Relaxed structures: InSeO3F

In InSeO3F, a fraction x of the In atoms was replaced by Tl. Every composition used one cell of 12 atoms with 2 of these sites, and the atoms and the lattice relaxed.

InSeO3F (P21/m), relaxed in r2SCAN (our DFT code):
{"group": "P2_1/m", "cell": {"a": 4.236, "b": 6.757, "c": 6.333, "beta": 95.66}, "sites": [["F", "2e", 0.4568, 0.25, 0.8632], ["In", "2e", 0.045, 0.75, 0.1267], ["O", "2e", 0.1153, 0.75, 0.4717], ["O", "4f", 0.0433, 0.0722, 0.1787], ["Se", "2e", 0.1711, 0.25, 0.3634]]}

InSeO3F (P21/m), relaxed in PBEsol+D3(BJ) (VASP):
{"group": "P2_1/m", "cell": {"a": 4.249, "b": 6.742, "c": 6.211, "beta": 101.59}, "sites": [["F", "2e", 0.4487, 0.25, 0.8539], ["In", "2e", 0.0489, 0.75, 0.128], ["O", "2e", 0.1415, 0.75, 0.4875], ["O", "4f", 0.0744, 0.0715, 0.1833], ["Se", "2e", 0.1807, 0.25, 0.3874]]}

InSeO3F (P21/m), relaxed in HSEsol+SOC (our DFT code):
{"group": "P2_1/m", "cell": {"a": 4.214, "b": 6.701, "c": 6.255, "beta": 96.58}, "sites": [["F", "2e", 0.4556, 0.25, 0.8611], ["In", "2e", 0.0459, 0.75, 0.1275], ["O", "2e", 0.1157, 0.75, 0.474], ["O", "4f", 0.0499, 0.0725, 0.1793], ["Se", "2e", 0.1736, 0.25, 0.366]]}

InSeO3F (P21/m), relaxed in LDA (CP2K):
{"group": "P2_1/m", "cell": {"a": 4.23, "b": 6.735, "c": 6.208, "beta": 101.4}, "sites": [["F", "2e", 0.4455, 0.25, 0.8463], ["In", "2e", 0.0498, 0.75, 0.1278], ["O", "2e", 0.1437, 0.75, 0.4862], ["O", "4f", 0.075, 0.0716, 0.1815], ["Se", "2e", 0.1808, 0.25, 0.388]]}

TlInSe2O6F2 (Pm), unstable to distortion according to a learned potential, relaxed in PBEsol (our DFT code):
{"group": "Pm", "cell": {"a": 4.351, "b": 6.922, "c": 6.272, "beta": 99.7}, "sites": [["F", "1a", 0.4514, 0, 0.8516], ["F", "1b", 0.5601, 0.5, 0.1714], ["In", "1a", 0.9506, 0, 0.8685], ["O", "1a", 0.8756, 0, 0.5179], ["O", "1b", 0.1429, 0.5, 0.4924], ["O", "2c", 0.063, 0.1724, 0.177], ["O", "2c", 0.9199, 0.3219, 0.8125], ["Se", "1a", 0.1757, 0, 0.3758], ["Se", "1b", 0.8247, 0.5, 0.6169], ["Tl", "1b", 0.0531, 0.5, 0.1265]]}

TlInSe2O6F2 (Pm), unstable to distortion according to a learned potential, relaxed in PBEsol+D3(BJ) (VASP):
{"group": "Pm", "cell": {"a": 4.332, "b": 6.858, "c": 6.229, "beta": 101.85}, "sites": [["F", "1a", 0.4504, 0, 0.853], ["F", "1b", 0.5602, 0.5, 0.1662], ["In", "1a", 0.9511, 0, 0.8685], ["O", "1a", 0.8701, 0, 0.512], ["O", "1b", 0.147, 0.5, 0.4991], ["O", "2c", 0.0784, 0.1737, 0.1803], ["O", "2c", 0.9058, 0.3204, 0.8097], ["Se", "1a", 0.1849, 0, 0.386], ["Se", "1b", 0.8161, 0.5, 0.6085], ["Tl", "1b", 0.0519, 0.5, 0.1269]]}

TlInSe2O6F2 (Pm), unstable to distortion according to a learned potential, relaxed in r2SCAN+D3(BJ)-ATM (our DFT code):
{"group": "Pm", "cell": {"a": 4.333, "b": 6.868, "c": 6.293, "beta": 98.51}, "sites": [["F", "1a", 0.4529, 0, 0.8588], ["F", "1b", 0.5569, 0.5, 0.1607], ["In", "1a", 0.9505, 0, 0.8692], ["O", "1a", 0.8857, 0, 0.5211], ["O", "1b", 0.1361, 0.5, 0.49], ["O", "2c", 0.0571, 0.1729, 0.1776], ["O", "2c", 0.9244, 0.3213, 0.8128], ["Se", "1a", 0.1764, 0, 0.3711], ["Se", "1b", 0.8251, 0.5, 0.6217], ["Tl", "1b", 0.0534, 0.5, 0.1265]]}

TlInSe2O6F2 (Pm), unstable to distortion according to a learned potential, relaxed in HSE06 (our DFT code):
{"group": "Pm", "cell": {"a": 4.351, "b": 6.901, "c": 6.298, "beta": 97.5}, "sites": [["F", "1a", 0.4564, 0, 0.8594], ["F", "1b", 0.5508, 0.5, 0.1551], ["In", "1a", 0.9523, 0, 0.8692], ["O", "1a", 0.8928, 0, 0.5239], ["O", "1b", 0.1262, 0.5, 0.4856], ["O", "2c", 0.0531, 0.172, 0.177], ["O", "2c", 0.9322, 0.3231, 0.8152], ["Se", "1a", 0.1734, 0, 0.3655], ["Se", "1b", 0.8276, 0.5, 0.6287], ["Tl", "1b", 0.05, 0.5, 0.1281]]}

TlInSe2O6F2 (Pm), unstable to distortion according to a learned potential, relaxed in HSEsol+SOC (our DFT code):
{"group": "Pm", "cell": {"a": 4.311, "b": 6.818, "c": 6.232, "beta": 98.46}, "sites": [["F", "1a", 0.4537, 0, 0.8581], ["F", "1b", 0.5541, 0.5, 0.1584], ["In", "1a", 0.9508, 0, 0.8694], ["O", "1a", 0.8882, 0, 0.5218], ["O", "1b", 0.1301, 0.5, 0.4876], ["O", "2c", 0.0586, 0.1729, 0.1779], ["O", "2c", 0.9266, 0.3223, 0.814], ["Se", "1a", 0.1768, 0, 0.3704], ["Se", "1b", 0.8241, 0.5, 0.6235], ["Tl", "1b", 0.0518, 0.5, 0.1272]]}

TlInSe2O6F2 (Pm), unstable to distortion according to a learned potential, relaxed in LDA (CP2K):
{"group": "Pm", "cell": {"a": 4.31, "b": 6.854, "c": 6.238, "beta": 101.15}, "sites": [["F", "1a", 0.4469, 0, 0.8452], ["F", "1b", 0.567, 0.5, 0.1818], ["In", "1a", 0.9498, 0, 0.8677], ["O", "1a", 0.8691, 0, 0.5135], ["O", "1b", 0.148, 0.5, 0.4971], ["O", "2c", 0.0777, 0.1732, 0.1769], ["O", "2c", 0.9047, 0.3204, 0.8114], ["Se", "1a", 0.1846, 0, 0.384], ["Se", "1b", 0.8151, 0.5, 0.6087], ["Tl", "1b", 0.0548, 0.5, 0.1256]]}

TlSeO3F (P21/m), relaxed in PBEsol (our DFT code):
{"group": "P2_1/m", "cell": {"a": 4.453, "b": 7.123, "c": 6.238, "beta": 100.89}, "sites": [["F", "2e", 0.4475, 0.25, 0.8375], ["O", "2e", 0.1314, 0.75, 0.4923], ["O", "4f", 0.0866, 0.0781, 0.1863], ["Se", "2e", 0.1813, 0.25, 0.3842], ["Tl", "2e", 0.0491, 0.75, 0.13]]}

TlSeO3F (P21/m), relaxed in r2SCAN+D3(BJ)-ATM (our DFT code):
{"group": "P2_1/m", "cell": {"a": 4.438, "b": 7.044, "c": 6.258, "beta": 100.76}, "sites": [["F", "2e", 0.4508, 0.25, 0.8506], ["O", "2e", 0.1255, 0.75, 0.4927], ["O", "4f", 0.086, 0.0772, 0.1873], ["Se", "2e", 0.1826, 0.25, 0.3827], ["Tl", "2e", 0.049, 0.75, 0.1305]]}

TlSeO3F (P21/m), relaxed in HSE06 (our DFT code):
{"group": "P2_1/m", "cell": {"a": 4.451, "b": 7.122, "c": 6.237, "beta": 98.96}, "sites": [["F", "2e", 0.453, 0.25, 0.8503], ["O", "2e", 0.1191, 0.75, 0.4847], ["O", "4f", 0.0734, 0.0796, 0.185], ["Se", "2e", 0.1762, 0.25, 0.3751], ["Tl", "2e", 0.0491, 0.75, 0.1291]]}

TlSeO3F (P21/m), relaxed in LDA (CP2K):
{"group": "P2_1/m", "cell": {"a": 4.41, "b": 7.009, "c": 6.231, "beta": 102.14}, "sites": [["F", "2e", 0.4446, 0.25, 0.828], ["O", "2e", 0.131, 0.75, 0.4983], ["O", "4f", 0.1066, 0.0761, 0.1861], ["Se", "2e", 0.1954, 0.25, 0.3907], ["Tl", "2e", 0.047, 0.75, 0.1312]]}
